Relaxed surfaces of Ga3CoNi2 (P-3m1)

Miller indices refer to the conventional cell with roughly a = 4.0 Å, c = 5.0 Å. A slab's termination, or an adsorbate's site, needn't be the most stable one. Unless it was free, the lattice is the bulk crystal's, which may come from another functional.

A (10-12) slab (8 Co, 24 Ga and 16 Ni atoms), relaxed in r2SCAN:
48
Lattice="4.0788 0 0 0 17.2944 0 0 0 20.1616" pbc="T T F"
Ga 0 0.002 6.877
Ga 0 2.845 6.911
Ga 0 5.8 6.886
Ga 0 8.649 6.877
Ga 0 11.492 6.911
Ga 0 14.447 6.886
Ni 2.039 1.401 7.125
Co 2.039 4.339 7.053
Ni 2.039 7.223 7.141
Ni 2.039 10.049 7.125
Co 2.039 12.987 7.053
Ni 2.039 15.87 7.141
Ga 2.039 2.883 9.024
Ga 2.039 5.757 9.044
Ga 2.039 11.531 9.024
Ga 2.039 14.404 9.044
Co 0 1.443 9.106
Ni 0 4.334 9.114
Ni 0 7.191 9.102
Ga 2.039 8.643 9.06
Co 0 10.09 9.106
Ni 0 12.981 9.114
Ni 0 15.838 9.102
Ga 2.039 17.29 9.06
Ni 2.039 4.302 11.047
Ni 2.039 12.95 11.047
Ni 2.039 1.446 11.06
Ga 0 2.88 11.118
Ga 0 5.753 11.137
Co 2.039 7.194 11.056
Ga 0 8.641 11.101
Ni 2.039 10.093 11.06
Ga 0 11.527 11.118
Ga 0 14.401 11.137
Co 2.039 15.841 11.056
Ga 0 17.288 11.101
Ni 0 1.414 13.02
Ni 0 7.235 13.036
Ni 0 10.061 13.02
Ni 0 15.883 13.036
Co 0 4.297 13.108
Co 0 12.945 13.108
Ga 2.039 2.837 13.276
Ga 2.039 5.792 13.25
Ga 2.039 8.635 13.285
Ga 2.039 11.484 13.276
Ga 2.039 14.439 13.25
Ga 2.039 17.282 13.285

A (10-12) slab with H added as an adsorbate (16 Co, 48 Ga, 1 H and 32 Ni atoms, net moment 0.2 μB), relaxed in r2SCAN with the first 48 atoms held:
97
Lattice="8.1576 0 0 0 17.2944 0 0 0 20.1616" pbc="T T F"
Ga 0 0.002 5.627
Ga 4.079 0.002 5.627
Ga 0 5.8 5.636
Ga 4.079 5.8 5.636
Ga 0 8.649 5.627
Ga 4.079 8.649 5.627
Ga 0 14.447 5.636
Ga 4.079 14.447 5.636
Ga 0 2.845 5.661
Ga 4.079 2.845 5.661
Ga 0 11.492 5.661
Ga 4.079 11.492 5.661
Co 2.039 4.339 5.803
Co 6.118 4.339 5.803
Co 2.039 12.987 5.803
Co 6.118 12.987 5.803
Ni 2.039 1.401 5.875
Ni 6.118 1.401 5.875
Ni 2.039 7.223 5.891
Ni 6.118 7.223 5.891
Ni 2.039 10.049 5.875
Ni 6.118 10.049 5.875
Ni 2.039 15.87 5.891
Ni 6.118 15.87 5.891
Ga 2.039 2.883 7.774
Ga 6.118 2.883 7.774
Ga 2.039 5.757 7.794
Ga 6.118 5.757 7.794
Ga 2.039 8.643 7.81
Ga 6.118 8.643 7.81
Ga 2.039 11.531 7.774
Ga 6.118 11.531 7.774
Ga 2.039 14.404 7.794
Ga 6.118 14.404 7.794
Ga 2.039 17.29 7.81
Ga 6.118 17.29 7.81
Co 0 1.443 7.856
Co 4.079 1.443 7.856
Ni 0 4.334 7.864
Ni 4.079 4.334 7.864
Ni 0 7.191 7.852
Ni 4.079 7.191 7.852
Co 0 10.09 7.856
Co 4.079 10.09 7.856
Ni 0 12.981 7.864
Ni 4.079 12.981 7.864
Ni 0 15.838 7.852
Ni 4.079 15.838 7.852
Ni 2.038 1.447 9.808
Ni 6.118 1.447 9.808
Ni 2.033 4.307 9.799
Ni 6.123 4.307 9.801
Co 2.035 7.198 9.805
Co 6.122 7.193 9.806
Ga 4.082 8.633 9.836
Ga 8.156 8.639 9.821
Ni 2.037 10.084 9.828
Ni 6.12 10.089 9.829
Ni 2.033 12.945 9.796
Ni 6.122 12.945 9.796
Co 2.037 15.839 9.806
Co 6.118 15.84 9.806
Ga -0.001 17.288 9.847
Ga 4.077 17.288 9.847
Ga 4.078 2.883 9.866
Ga 8.157 2.884 9.869
Ga 4.078 5.745 9.877
Ga 0 5.765 9.908
Ga 0 11.516 9.885
Ga 4.077 11.535 9.861
Ga 4.078 14.399 9.884
Ga 8.156 14.396 9.889
Ni 4.077 1.409 11.766
Ni 8.156 1.408 11.768
Ni 4.074 7.189 11.774
Ni 8.146 7.313 11.816
Ni 8.145 9.994 11.815
Ni 4.072 10.091 11.768
Ni 4.077 15.885 11.782
Ni 8.156 15.887 11.784
Co 4.078 4.295 11.86
Co 8.156 4.295 11.873
Co 8.154 12.939 11.87
Co 4.077 12.951 11.859
Ga 2.039 2.833 12.019
Ga 6.115 2.833 12.019
Ga 2.027 5.787 12.006
Ga 6.124 5.79 12.014
Ga 2.126 8.623 11.962
Ga 6.032 8.624 11.965
Ga 2.032 11.495 12.025
Ga 6.118 11.492 12.032
Ga 2.036 14.44 11.996
Ga 6.117 14.441 11.995
Ga 2.038 17.281 12.031
Ga 6.116 17.281 12.031
H 0.205 8.648 12.795

A (10-12) slab with H added as an adsorbate (16 Co, 48 Ga, 1 H and 32 Ni atoms, net moment 2.8 μB), relaxed in r2SCAN with the first 48 atoms held:
97
Lattice="8.1576 0 0 0 17.2944 0 0 0 20.1616" pbc="T T F"
Ga 0 0.002 5.627
Ga 4.079 0.002 5.627
Ga 0 5.8 5.636
Ga 4.079 5.8 5.636
Ga 0 8.649 5.627
Ga 4.079 8.649 5.627
Ga 0 14.447 5.636
Ga 4.079 14.447 5.636
Ga 0 2.845 5.661
Ga 4.079 2.845 5.661
Ga 0 11.492 5.661
Ga 4.079 11.492 5.661
Co 2.039 4.339 5.803
Co 6.118 4.339 5.803
Co 2.039 12.987 5.803
Co 6.118 12.987 5.803
Ni 2.039 1.401 5.875
Ni 6.118 1.401 5.875
Ni 2.039 7.223 5.891
Ni 6.118 7.223 5.891
Ni 2.039 10.049 5.875
Ni 6.118 10.049 5.875
Ni 2.039 15.87 5.891
Ni 6.118 15.87 5.891
Ga 2.039 2.883 7.774
Ga 6.118 2.883 7.774
Ga 2.039 5.757 7.794
Ga 6.118 5.757 7.794
Ga 2.039 8.643 7.81
Ga 6.118 8.643 7.81
Ga 2.039 11.531 7.774
Ga 6.118 11.531 7.774
Ga 2.039 14.404 7.794
Ga 6.118 14.404 7.794
Ga 2.039 17.29 7.81
Ga 6.118 17.29 7.81
Co 0 1.443 7.856
Co 4.079 1.443 7.856
Ni 0 4.334 7.864
Ni 4.079 4.334 7.864
Ni 0 7.191 7.852
Ni 4.079 7.191 7.852
Co 0 10.09 7.856
Co 4.079 10.09 7.856
Ni 0 12.981 7.864
Ni 4.079 12.981 7.864
Ni 0 15.838 7.852
Ni 4.079 15.838 7.852
Ga 0 0 9.841
Ni 2.041 1.446 9.812
Ni 6.116 1.445 9.812
Ni 2.039 4.306 9.8
Ni 6.118 4.307 9.8
Co 2.042 7.196 9.809
Co 6.115 7.196 9.809
Ga 0 8.635 9.842
Ni 2.039 10.091 9.809
Ni 6.119 10.091 9.811
Ga 0 11.51 9.847
Ni 2.026 12.951 9.817
Ni 6.135 12.952 9.82
Co 2.041 15.837 9.811
Co 6.117 15.837 9.813
Ga 0 2.879 9.866
Ga 4.079 2.881 9.869
Ga 0 5.755 9.888
Ga 4.079 5.753 9.889
Ga 4.079 8.647 9.86
Ga 4.08 11.521 9.852
Ga 0.001 14.414 9.865
Ga 4.08 14.401 9.868
Ga 4.079 17.284 9.857
Ni -0.001 1.403 11.77
Ni 4.078 1.407 11.772
Ni -0.001 7.245 11.785
Ni 4.078 7.242 11.789
Ni 0 10.055 11.753
Ni 4.078 10.09 11.78
Co 4.077 12.943 11.8
Co 0.001 12.952 11.81
Ni 4.078 15.843 11.786
Ni -0.001 15.884 11.762
Co 4.078 4.298 11.863
Co 8.156 4.292 11.858
Ga 2.039 2.834 12.022
Ga 6.117 2.833 12.022
Ga 2.037 5.796 11.998
Ga 6.119 5.796 11.998
Ga 2.044 8.646 12.034
Ga 6.112 8.646 12.033
Ga 2.027 11.527 12.018
Ga 6.131 11.529 12.025
Ga 2.031 14.399 11.997
Ga 6.127 14.397 12.003
Ga 2.045 17.268 12.032
Ga 6.112 17.267 12.032
H 0.075 12.981 13.29

A (10-12) slab with H added as an adsorbate (16 Co, 48 Ga, 1 H and 32 Ni atoms, net moment 0.6 μB), relaxed in r2SCAN with the first 48 atoms held:
97
Lattice="8.1576 0 0 0 17.2944 0 0 0 20.1616" pbc="T T F"
Ga 0 0.002 5.627
Ga 4.079 0.002 5.627
Ga 0 5.8 5.636
Ga 4.079 5.8 5.636
Ga 0 8.649 5.627
Ga 4.079 8.649 5.627
Ga 0 14.447 5.636
Ga 4.079 14.447 5.636
Ga 0 2.845 5.661
Ga 4.079 2.845 5.661
Ga 0 11.492 5.661
Ga 4.079 11.492 5.661
Co 2.039 4.339 5.803
Co 6.118 4.339 5.803
Co 2.039 12.987 5.803
Co 6.118 12.987 5.803
Ni 2.039 1.401 5.875
Ni 6.118 1.401 5.875
Ni 2.039 7.223 5.891
Ni 6.118 7.223 5.891
Ni 2.039 10.049 5.875
Ni 6.118 10.049 5.875
Ni 2.039 15.87 5.891
Ni 6.118 15.87 5.891
Ga 2.039 2.883 7.774
Ga 6.118 2.883 7.774
Ga 2.039 5.757 7.794
Ga 6.118 5.757 7.794
Ga 2.039 8.643 7.81
Ga 6.118 8.643 7.81
Ga 2.039 11.531 7.774
Ga 6.118 11.531 7.774
Ga 2.039 14.404 7.794
Ga 6.118 14.404 7.794
Ga 2.039 17.29 7.81
Ga 6.118 17.29 7.81
Co 0 1.443 7.856
Co 4.079 1.443 7.856
Ni 0 4.334 7.864
Ni 4.079 4.334 7.864
Ni 0 7.191 7.852
Ni 4.079 7.191 7.852
Co 0 10.09 7.856
Co 4.079 10.09 7.856
Ni 0 12.981 7.864
Ni 4.079 12.981 7.864
Ni 0 15.838 7.852
Ni 4.079 15.838 7.852
Ga 4.08 -0.001 9.842
Ni 2.035 1.441 9.811
Ni 6.125 1.44 9.812
Ni 2.04 4.299 9.795
Ni 6.119 4.3 9.795
Co 2.04 7.194 9.805
Co 6.12 7.193 9.806
Ga 4.08 8.643 9.845
Ni 2.037 10.096 9.808
Ni 6.123 10.098 9.807
Ni 2.035 12.961 9.822
Ni 6.124 12.953 9.817
Co 2.038 15.835 9.798
Co 6.125 15.842 9.803
Ga 0.001 2.877 9.87
Ga 4.08 2.876 9.868
Ga 0.001 5.752 9.886
Ga 4.079 5.752 9.885
Ga 0.001 8.644 9.853
Ga 0.003 11.54 9.879
Ga 4.078 11.522 9.858
Ga 0 14.399 9.853
Ga 4.086 14.403 9.865
Ga 0.003 17.272 9.877
Ni 0.002 1.419 11.78
Ni 4.081 1.413 11.773
Ni 0.002 7.234 11.785
Ni 4.08 7.243 11.78
Ni 0.002 10.075 11.77
Ni 4.082 10.058 11.765
Co 4.084 12.908 11.845
Ni 8.146 15.786 11.815
Ni 4.078 15.907 11.765
Co 0.002 4.3 11.862
Co 4.081 4.298 11.856
Co 0.004 12.993 11.901
Ga 2.042 2.839 12.022
Ga 6.119 2.838 12.022
Ga 2.042 5.793 11.996
Ga 6.119 5.794 11.996
Ga 2.039 8.637 12.025
Ga 6.123 8.638 12.024
Ga 2.039 11.477 12.028
Ga 6.125 11.48 12.031
Ga 2.133 14.436 11.952
Ga 6.043 14.435 11.952
Ga 2.03 17.275 12.022
Ga 6.129 17.273 12.032
H 0.265 14.486 12.786

A (10-12) slab with CH3 added as an adsorbate (1 C, 16 Co, 48 Ga, 3 H and 32 Ni atoms, net moment 2.8 μB), relaxed in r2SCAN with the first 48 atoms held:
100
Lattice="8.1576 0 0 0 17.2944 0 0 0 20.1616" pbc="T T F"
Ga 0 0.002 5.627
Ga 4.079 0.002 5.627
Ga 0 5.8 5.636
Ga 4.079 5.8 5.636
Ga 0 8.649 5.627
Ga 4.079 8.649 5.627
Ga 0 14.447 5.636
Ga 4.079 14.447 5.636
Ga 0 2.845 5.661
Ga 4.079 2.845 5.661
Ga 0 11.492 5.661
Ga 4.079 11.492 5.661
Co 2.039 4.339 5.803
Co 6.118 4.339 5.803
Co 2.039 12.987 5.803
Co 6.118 12.987 5.803
Ni 2.039 1.401 5.875
Ni 6.118 1.401 5.875
Ni 2.039 7.223 5.891
Ni 6.118 7.223 5.891
Ni 2.039 10.049 5.875
Ni 6.118 10.049 5.875
Ni 2.039 15.87 5.891
Ni 6.118 15.87 5.891
Ga 2.039 2.883 7.774
Ga 6.118 2.883 7.774
Ga 2.039 5.757 7.794
Ga 6.118 5.757 7.794
Ga 2.039 8.643 7.81
Ga 6.118 8.643 7.81
Ga 2.039 11.531 7.774
Ga 6.118 11.531 7.774
Ga 2.039 14.404 7.794
Ga 6.118 14.404 7.794
Ga 2.039 17.29 7.81
Ga 6.118 17.29 7.81
Co 0 1.443 7.856
Co 4.079 1.443 7.856
Ni 0 4.334 7.864
Ni 4.079 4.334 7.864
Ni 0 7.191 7.852
Ni 4.079 7.191 7.852
Co 0 10.09 7.856
Co 4.079 10.09 7.856
Ni 0 12.981 7.864
Ni 4.079 12.981 7.864
Ni 0 15.838 7.852
Ni 4.079 15.838 7.852
Ga -0.001 0.004 9.836
Ni 2.042 1.444 9.812
Ni 6.116 1.446 9.813
Ni 2.04 4.306 9.797
Ni 6.117 4.306 9.798
Co 2.042 7.195 9.808
Co 6.116 7.194 9.808
Ga 0 8.629 9.838
Ni 2.03 10.091 9.808
Ni 6.125 10.087 9.799
Ni 2.021 12.953 9.82
Ni 6.121 12.951 9.818
Co 2.032 15.835 9.812
Co 6.123 15.839 9.8
Ga 4.078 17.287 9.848
Ga 0 2.881 9.863
Ga 4.078 2.882 9.867
Ga 0 5.752 9.885
Ga 4.079 5.753 9.887
Ga 4.078 8.642 9.852
Ga 4.072 11.513 9.85
Ga 8.155 11.534 9.888
Ga 4.073 14.407 9.868
Ga 8.154 14.39 9.906
Ni 0.002 1.411 11.768
Ni 4.08 1.409 11.768
Ni 0.002 7.233 11.784
Ni 4.08 7.24 11.787
Ni 0 10.027 11.751
Ni 4.081 10.058 11.772
Co 4.07 12.938 11.809
Ni 0 15.912 11.76
Ni 4.08 15.876 11.779
Co 0.002 4.292 11.854
Co 4.08 4.297 11.859
Ga 2.042 2.838 12.02
Ga 6.118 2.839 12.021
Ga 2.04 5.791 11.997
Ga 6.121 5.79 11.997
Ga 2.042 8.634 12.039
Ga 6.118 8.631 12.041
Ga 2.044 11.499 11.998
Ga 6.111 11.492 11.972
Co 8.144 12.958 11.966
Ga 2.052 14.42 11.979
Ga 6.101 14.428 11.952
Ga 2.043 17.279 12.038
Ga 6.117 17.281 12.038
C 7.906 13.002 13.988
H 6.878 12.919 14.344
H 0.313 12.164 14.394
H 0.161 13.936 14.367

A (10-12) slab with CH3 added as an adsorbate (1 C, 16 Co, 48 Ga, 3 H and 32 Ni atoms, net moment 0.1 μB), relaxed in r2SCAN with the first 48 atoms held:
100
Lattice="8.1576 0 0 0 17.2944 0 0 0 20.1616" pbc="T T F"
Ga 0 0.002 5.627
Ga 4.079 0.002 5.627
Ga 0 5.8 5.636
Ga 4.079 5.8 5.636
Ga 0 8.649 5.627
Ga 4.079 8.649 5.627
Ga 0 14.447 5.636
Ga 4.079 14.447 5.636
Ga 0 2.845 5.661
Ga 4.079 2.845 5.661
Ga 0 11.492 5.661
Ga 4.079 11.492 5.661
Co 2.039 4.339 5.803
Co 6.118 4.339 5.803
Co 2.039 12.987 5.803
Co 6.118 12.987 5.803
Ni 2.039 1.401 5.875
Ni 6.118 1.401 5.875
Ni 2.039 7.223 5.891
Ni 6.118 7.223 5.891
Ni 2.039 10.049 5.875
Ni 6.118 10.049 5.875
Ni 2.039 15.87 5.891
Ni 6.118 15.87 5.891
Ga 2.039 2.883 7.774
Ga 6.118 2.883 7.774
Ga 2.039 5.757 7.794
Ga 6.118 5.757 7.794
Ga 2.039 8.643 7.81
Ga 6.118 8.643 7.81
Ga 2.039 11.531 7.774
Ga 6.118 11.531 7.774
Ga 2.039 14.404 7.794
Ga 6.118 14.404 7.794
Ga 2.039 17.29 7.81
Ga 6.118 17.29 7.81
Co 0 1.443 7.856
Co 4.079 1.443 7.856
Ni 0 4.334 7.864
Ni 4.079 4.334 7.864
Ni 0 7.191 7.852
Ni 4.079 7.191 7.852
Co 0 10.09 7.856
Co 4.079 10.09 7.856
Ni 0 12.981 7.864
Ni 4.079 12.981 7.864
Ni 0 15.838 7.852
Ni 4.079 15.838 7.852
Ni 2.041 1.447 9.808
Ni 6.117 1.446 9.808
Ni 2.026 4.303 9.792
Ni 6.131 4.303 9.79
Co 2.03 7.192 9.808
Co 6.125 7.192 9.807
Ga 4.078 8.644 9.839
Ni 2.027 10.091 9.809
Ni 6.13 10.092 9.807
Ni 2.043 12.948 9.798
Ni 6.115 12.948 9.798
Co 2.04 15.841 9.805
Co 6.118 15.841 9.805
Ga 0 17.288 9.848
Ga 4.079 17.288 9.843
Ga 0 2.875 9.861
Ga 4.079 2.881 9.863
Ga 4.078 5.744 9.871
Ga 8.157 5.785 9.935
Ga 8.156 8.609 9.895
Ga 0 11.542 9.854
Ga 4.079 11.525 9.866
Ga 0 14.401 9.883
Ga 4.079 14.401 9.882
Ni 0.002 10.11 11.748
Ni 0.001 1.409 11.77
Ni 4.079 1.403 11.764
Ni 4.082 7.217 11.755
Ni 4.079 10.083 11.775
Ni 0.001 15.883 11.783
Ni 4.079 15.887 11.781
Co 0.003 4.264 11.857
Co 4.08 4.276 11.858
Co 0.001 12.956 11.859
Co 4.079 12.952 11.854
Ga 2.044 2.822 12.027
Ga 6.116 2.822 12.026
Ga 2.058 5.769 11.962
Ga 6.104 5.766 11.963
Ni 8.156 7.257 12.036
Ga 2.073 8.639 11.967
Ga 6.088 8.644 11.966
Ga 2.041 11.5 12.03
Ga 6.119 11.501 12.029
Ga 2.041 14.443 11.997
Ga 6.118 14.443 11.997
Ga 2.039 17.278 12.029
Ga 6.12 17.278 12.029
C 8.113 7.358 14.036
H 0.689 6.659 14.435
H 7.129 7.076 14.41
H 0.186 8.361 14.388
